Relaxed structures: CH on SnSe2

In the stack, the two sheets are strained by up to about 3% to share a cell.

The stack (C14H14Se6Sn3), relaxed in r2SCAN+rVV10:
37
Lattice="6.6488 0 0 3.3244 5.7581 0 0 0 22.6366" pbc="T T F"
Se 2.216 0 7.002
Se 5.541 1.919 7.002
Se 2.216 3.839 7.002
Sn 0 0 8.577
Sn 3.324 1.919 8.577
Sn 6.649 3.839 8.577
Se 4.433 0.001 10.157
Se 1.108 1.919 10.158
Se 4.432 3.839 10.158
H 1.735 0.444 12.963
H 6.009 1.267 12.962
H 3.634 2.089 12.962
H 7.909 2.912 12.964
H 5.535 3.735 12.964
H 3.159 4.557 12.963
H 7.434 5.379 12.965
C 1.735 0.444 14.068
C 6.009 1.267 14.068
C 3.634 2.089 14.068
C 7.909 2.912 14.069
C 5.535 3.734 14.069
C 3.159 4.557 14.068
C 7.433 5.379 14.069
C 0.31 0.17 14.532
C 4.584 0.992 14.533
C 2.21 1.815 14.533
C 6.484 2.638 14.533
C 4.109 3.461 14.532
C 8.383 4.283 14.533
C 6.009 5.105 14.533
H 0.31 0.17 15.639
H 4.584 0.993 15.639
H 2.21 1.815 15.639
H 6.484 2.638 15.639
H 4.109 3.46 15.639
H 8.384 4.283 15.639
H 6.009 5.106 15.639
